Relaxed structures from a DFT study of these cases:
- the reaction C3H9Si* + NH3 → C3H11NSi + H* at a full inhibitor layer of (dimethylamino)trimethylsilane (bound by SiMe3(NMe2) + H* → SiC3H9* + C2H7N; 2.8 per nm²) on amorphous SiO2 with 4.1 OH per nm²
- NH3 adsorbed on a full inhibitor layer of (dimethylamino)trimethylsilane (bound by SiMe3(NMe2) + H* → SiC3H9* + C2H7N; 2.8 per nm²) on amorphous SiO2 with 4.1 OH per nm²

They can include metastable forms and reference structures, such as a clean host or a free molecule. Learned potentials proposed many of the starting structures, and made any amorphous part.

A slab (C12H47NO60Si33), relaxed in r2SCAN+rVV10 with the first 34 atoms held:
153
Lattice="12.0481 0 0 -0.1842 12.0409 0 0 0 30" pbc="T T F"
H 6.495 8.504 6
H 1.397 2.37 6.221
H 5.891 4.253 6.189
H 11.44 11.547 6.235
O 0.269 11.591 6.618
O 0.771 2.226 6.933
O 8.161 3.645 7.092
H 10.633 4.226 7.212
Si 6.606 3.958 7.436
Si 6.571 8.685 7.449
Si 0.771 0.764 7.654
O 7.192 10.182 7.744
H 2.94 4.14 7.884
Si 9.444 3.98 8.027
O 5.941 2.668 8.148
O 7.549 7.546 8.092
O 5.076 8.57 8.086
O 2.237 0.405 8.21
O 6.488 5.182 8.481
O 9.145 0.083 8.704
O 11.695 0.874 8.784
O 9.067 5.368 8.81
O 3.884 10.753 8.875
O 9.703 2.679 8.951
Si 7.654 6.183 8.968
Si 7.948 10.878 9.001
Si 3.326 0.06 9.346
Si 10.2 1.178 9.301
Si 4.285 9.267 9.312
O 8.806 9.659 9.647
O 2.968 8.441 9.835
O 6.863 11.426 10.101
O 5.329 9.28 10.562
O 2.308 11.819 10.685
Si 3.009 4.301 9.328
O 3.031 5.897 9.452
O 4.473 1.161 9.663
Si 5.358 2.517 9.659
O 4.37 3.74 9.99
O 1.791 3.616 10.151
O 7.301 6.461 10.516
Si 2.856 7.018 10.57
O 6.543 2.648 10.765
O 10.331 1.096 10.909
Si 9.214 9.489 11.211
O 1.409 6.772 11.264
O 10.686 10.055 11.487
O 11.744 3.252 11.575
O 4.141 7.03 11.579
Si 1.311 3.321 11.674
O 9.022 7.972 11.708
Si 7.11 11.473 11.72
O 9.045 3.174 11.773
Si 10.453 2.355 11.938
Si 7.687 7.082 11.945
Si 4.98 8.396 11.913
Si 7.596 2.463 11.979
Si 2.005 0.307 12.125
O 7.886 0.878 12.071
O 8.205 10.372 12.097
O 2.003 1.939 12.208
O 0.309 11.879 12.366
O 6.42 7.965 12.525
O 1.717 4.58 12.646
Si 1.167 6.118 12.737
Si 11.397 10.666 12.804
O 5.917 11.199 12.787
O 3.995 9.24 12.871
O 7.996 5.956 13.044
O 2.756 11.611 13.229
O 11.713 6.111 13.341
O 0.248 9.422 13.317
O 10.698 1.847 13.443
O 7.057 2.863 13.455
O 1.928 7.212 13.688
Si 3.359 10.279 13.936
O 10.35 11.3 13.889
Si 1.127 8.505 14.32
Si 5.925 11.309 14.432
Si 10.207 0.748 14.524
Si 8.335 6.134 14.632
H 4.911 4.58 14.735
O 6.078 0.832 14.813
O 8.65 1.115 14.808
Si 7.255 1.933 14.787
H 4.172 2.977 14.817
O 9.707 6.993 14.757
H 6.665 7.599 14.796
Si 11.249 6.547 14.864
O 2.275 9.502 14.862
H 1.935 0.736 15.029
O 4.513 10.724 14.954
H 3.535 6.849 15.208
O 7.105 10.51 15.17
O 7.093 6.924 15.336
O 0.069 7.858 15.347
C 4.44 3.857 15.408
O 8.657 4.767 15.386
H 1.426 2.336 15.56
H 7.988 4.153 15.739
H 3.52 4.304 15.79
O 10.949 0.883 15.933
C 1.68 1.331 15.908
O 11.554 5.37 15.899
O 7.024 2.86 16.095
H -0.05 10.233 16.12
H 4.806 6.712 16.217
N 3.843 7.024 16.159
H 9.753 9.556 16.157
H 3.849 8.03 16.282
H 2.582 1.399 16.517
Si 0.261 0.564 16.831
Si 5.583 3.402 16.802
H 8.792 8.225 16.792
Si 7.478 10.304 16.797
C 9.015 9.284 16.912
C 0.26 10.765 17.018
H 5.92 8.437 17.241
H 1.295 10.487 17.231
H 8.864 0.391 17.321
H 4.716 1.124 17.299
H 6.574 5.626 17.321
H 1.577 3.656 17.377
H 7.123 0.596 17.515
H 10.218 3.22 17.506
H 5.118 9.991 17.534
Si 11.69 5.226 17.553
H 2.08 5.343 17.557
C 6.058 9.443 17.638
C 7.764 11.938 17.646
H 11.685 10.395 17.834
C 4.879 2.045 17.864
C 1.359 4.591 17.894
C 6.066 4.836 17.877
H 9.47 9.43 17.896
H 9.355 4.675 17.988
C 10.293 4.127 18.108
H 10.557 7.357 18.137
H 0.258 7.577 18.061
H 3.917 2.368 18.272
H 5.175 5.272 18.336
C 11.515 6.891 18.369
C 0.052 1.254 18.544
H 0.119 2.336 18.605
H 5.535 1.82 18.707
H 6.731 4.502 18.678
H 6.271 9.346 18.706
H 7.853 11.74 18.719
H 11.138 0.948 18.963
H 1.516 4.429 18.964
H 0.836 0.831 19.181
H 10.387 3.84 19.158
H 11.572 6.773 19.455

A slab (C12H47NO60Si33), relaxed in r2SCAN+rVV10 with the first 34 atoms held:
153
Lattice="12.0481 0 0 -0.1842 12.0409 0 0 0 30" pbc="T T F"
H 6.495 8.504 6
H 1.397 2.37 6.221
H 5.891 4.253 6.189
H 11.44 11.547 6.235
O 0.269 11.591 6.618
O 0.771 2.226 6.933
O 8.161 3.645 7.092
H 10.633 4.226 7.212
Si 6.606 3.958 7.436
Si 6.571 8.685 7.449
Si 0.771 0.764 7.654
O 7.192 10.182 7.744
H 2.94 4.14 7.884
Si 9.444 3.98 8.027
O 5.941 2.668 8.148
O 7.549 7.546 8.092
O 5.076 8.57 8.086
O 2.237 0.405 8.21
O 6.488 5.182 8.481
O 9.145 0.083 8.704
O 11.695 0.874 8.784
O 9.067 5.368 8.81
O 3.884 10.753 8.875
O 9.703 2.679 8.951
Si 7.654 6.183 8.968
Si 7.948 10.878 9.001
Si 3.326 0.06 9.346
Si 10.2 1.178 9.301
Si 4.285 9.267 9.312
O 8.806 9.659 9.647
O 2.968 8.441 9.835
O 6.863 11.426 10.101
O 5.329 9.28 10.562
O 2.308 11.819 10.685
Si 3.009 4.299 9.329
O 3.028 5.896 9.452
O 4.472 1.161 9.663
Si 5.358 2.517 9.659
O 4.372 3.74 9.99
O 1.793 3.611 10.154
O 7.299 6.457 10.515
Si 2.858 7.018 10.57
O 6.544 2.643 10.764
O 10.332 1.095 10.909
Si 9.21 9.49 11.214
O 1.415 6.771 11.27
O 10.68 10.053 11.503
O 11.746 3.248 11.581
O 4.145 7.029 11.574
Si 1.313 3.317 11.677
O 9.022 7.97 11.705
Si 7.108 11.477 11.719
O 9.047 3.175 11.769
Si 10.452 2.354 11.94
Si 7.689 7.077 11.942
Si 4.981 8.394 11.912
Si 7.598 2.464 11.978
Si 2.001 0.3 12.126
O 7.891 0.879 12.077
O 8.196 10.37 12.097
O 2 1.932 12.212
O 0.305 11.871 12.373
O 6.422 7.96 12.523
O 1.722 4.575 12.649
Si 1.18 6.115 12.743
Si 11.391 10.663 12.821
O 5.903 11.215 12.772
O 4.004 9.234 12.881
O 8.005 5.951 13.04
O 2.749 11.596 13.226
O 11.721 6.105 13.342
O 0.235 9.418 13.347
O 10.687 1.848 13.448
O 7.061 2.874 13.453
O 1.936 7.207 13.696
Si 3.358 10.272 13.942
O 10.342 11.306 13.902
Si 1.135 8.494 14.33
Si 5.914 11.324 14.415
Si 10.193 0.755 14.534
Si 8.327 6.158 14.63
H 4.179 3.054 14.722
H 4.888 4.675 14.726
H 6.642 7.6 14.704
O 6.072 0.845 14.804
O 8.641 1.134 14.831
Si 7.244 1.951 14.791
O 9.712 7.001 14.753
Si 11.249 6.542 14.859
O 2.28 9.493 14.871
H 1.892 0.713 14.996
O 4.507 10.743 14.95
O 7.096 10.513 15.136
O 7.087 6.979 15.292
C 4.422 3.912 15.355
O 8.63 4.807 15.422
O 0.085 7.834 15.363
H 1.441 2.309 15.582
H 7.948 4.189 15.744
H 3.48 4.322 15.728
O 10.934 0.893 15.947
C 1.673 1.288 15.896
O 11.532 5.352 15.891
O 6.992 2.884 16.091
H -0.113 10.217 16.091
H 9.681 9.5 16.176
H 2.589 1.312 16.488
Si 0.25 0.537 16.823
Si 5.535 3.439 16.771
H 8.729 8.169 16.82
Si 7.392 10.236 16.767
C 8.937 9.231 16.927
H 5.686 8.448 16.964
C 0.206 10.734 16.995
H 1.231 10.429 17.213
H 4.688 1.156 17.269
H 6.438 5.706 17.255
H 8.757 0.308 17.352
H 1.58 3.688 17.373
H 10.253 3.142 17.457
Si 11.643 5.199 17.539
C 5.926 9.361 17.511
H 5.037 9.994 17.527
H 7.01 0.508 17.553
H 2.035 5.378 17.593
C 7.654 11.849 17.666
C 4.821 2.087 17.825
C 5.984 4.895 17.827
H 11.615 10.374 17.804
C 1.325 4.606 17.903
H 9.376 9.401 17.913
H 9.332 4.547 17.99
C 10.294 4.038 18.081
H 0.091 7.58 18.057
H 3.845 2.398 18.209
H 10.411 7.256 18.174
H 5.082 5.289 18.303
C 11.401 6.844 18.379
C 0.083 1.217 18.547
H 6.156 9.073 18.541
H 0.178 2.297 18.614
H 6.662 4.58 18.623
H 5.474 1.906 18.682
H 7.743 11.619 18.733
H 11.17 0.932 18.983
H 8.28 2.27 19.013
H 1.476 4.432 18.972
H 10.426 3.73 19.121
H 0.869 0.772 19.164
H 11.491 6.72 19.462
N 7.788 2.423 19.887
H 7.839 1.548 20.397
H 8.342 3.092 20.41

A slab (C9H36O60Si32), relaxed in r2SCAN+rVV10 with the first 34 atoms held:
137
Lattice="12.0481 0 0 -0.1842 12.0409 0 0 0 30" pbc="T T F"
H 6.495 8.504 6
H 1.397 2.37 6.221
H 5.891 4.253 6.189
H 11.44 11.547 6.235
O 0.269 11.591 6.618
O 0.771 2.226 6.933
O 8.161 3.645 7.092
H 10.633 4.226 7.212
Si 6.606 3.958 7.436
Si 6.571 8.685 7.449
Si 0.771 0.764 7.654
O 7.192 10.182 7.744
H 2.94 4.14 7.884
Si 9.444 3.98 8.027
O 5.941 2.668 8.148
O 7.549 7.546 8.092
O 5.076 8.57 8.086
O 2.237 0.405 8.21
O 6.488 5.182 8.481
O 9.145 0.083 8.704
O 11.695 0.874 8.784
O 9.067 5.368 8.81
O 3.884 10.753 8.875
O 9.703 2.679 8.951
Si 7.654 6.183 8.968
Si 7.948 10.878 9.001
Si 3.326 0.06 9.346
Si 10.2 1.178 9.301
Si 4.285 9.267 9.312
O 8.806 9.659 9.647
O 2.968 8.441 9.835
O 6.863 11.426 10.101
O 5.329 9.28 10.562
O 2.308 11.819 10.685
Si 3.008 4.299 9.329
O 3.016 5.894 9.462
O 4.473 1.163 9.665
Si 5.358 2.52 9.66
O 4.374 3.746 9.988
O 1.799 3.594 10.148
O 7.318 6.416 10.531
Si 2.85 7.021 10.577
O 6.54 2.657 10.774
O 10.332 1.082 10.907
Si 9.217 9.476 11.21
O 1.406 6.774 11.278
O 10.703 9.995 11.502
O 11.743 3.247 11.562
O 4.135 7.037 11.583
Si 1.309 3.307 11.669
O 9.015 7.959 11.697
Si 7.119 11.476 11.719
O 9.062 3.175 11.755
Si 10.461 2.344 11.928
Si 4.973 8.403 11.913
Si 7.611 2.472 11.97
Si 7.674 7.08 11.952
Si 1.993 0.286 12.127
O 7.889 0.886 12.068
O 8.223 10.382 12.095
O 1.974 1.917 12.215
O 0.309 11.821 12.355
O 6.428 8.004 12.475
O 1.713 4.563 12.64
Si 1.178 6.105 12.748
Si 11.422 10.598 12.817
O 5.928 11.219 12.794
O 4.007 9.259 12.878
O 7.958 6.039 13.146
O 2.729 11.599 13.244
O 10.709 1.822 13.429
O 11.723 6.102 13.359
O 0.258 9.358 13.364
O 7.131 2.881 13.469
O 1.964 7.171 13.703
O 10.385 11.25 13.9
Si 3.356 10.277 13.951
Si 1.171 8.449 14.356
Si 5.909 11.351 14.433
Si 10.263 0.704 14.51
Si 8.244 6.497 14.698
O 9.738 7.146 14.74
H 7.114 8.455 14.749
O 6.121 0.874 14.819
O 8.698 1.028 14.804
Si 7.344 1.918 14.766
Si 11.224 6.552 14.864
O 2.306 9.466 14.881
O 4.493 10.79 14.956
H 2.09 0.931 15.115
O 7.177 7.603 15.197
O 7.06 10.519 15.194
O 0.145 7.77 15.406
H 1.495 2.471 15.728
H 7.703 4.494 15.738
O 8.257 5.292 15.738
O 11.033 0.874 15.903
O 11.332 5.315 15.875
C 1.765 1.452 16.018
O 7.236 2.915 16.047
H 0.065 10.262 16.099
H 9.22 8.771 16.51
H 9.783 10.436 16.558
H 2.63 1.507 16.683
Si 0.334 0.589 16.834
Si 7.361 10.376 16.849
H 7.604 2.608 16.881
C 9.083 9.729 17.007
C 0.404 10.794 16.987
H 1.455 10.548 17.144
H 6.004 8.33 17.169
H 10.141 2.929 17.268
H 8.337 0.629 17.393
H 6.552 0.547 17.5
Si 11.241 5.148 17.528
H 5.068 9.786 17.54
H 1.373 3.943 17.595
C 6.05 9.316 17.63
C 7.485 0.011 17.687
H 9.021 4.213 17.775
H 11.88 10.396 17.828
C 10.018 3.796 17.921
H 1.557 5.668 17.902
H 9.603 6.937 18.004
H 11.248 7.588 18.012
C 0.928 4.797 18.108
H 9.356 9.614 18.059
C 10.634 6.731 18.298
C 0.04 1.224 18.558
H 0.077 2.306 18.651
H 6.264 9.19 18.695
H 7.373 11.891 18.767
H 11.122 0.879 18.936
H 10.109 3.463 18.957
H 0.814 0.806 19.208
H 0.97 4.605 19.183
H 10.657 6.649 19.388
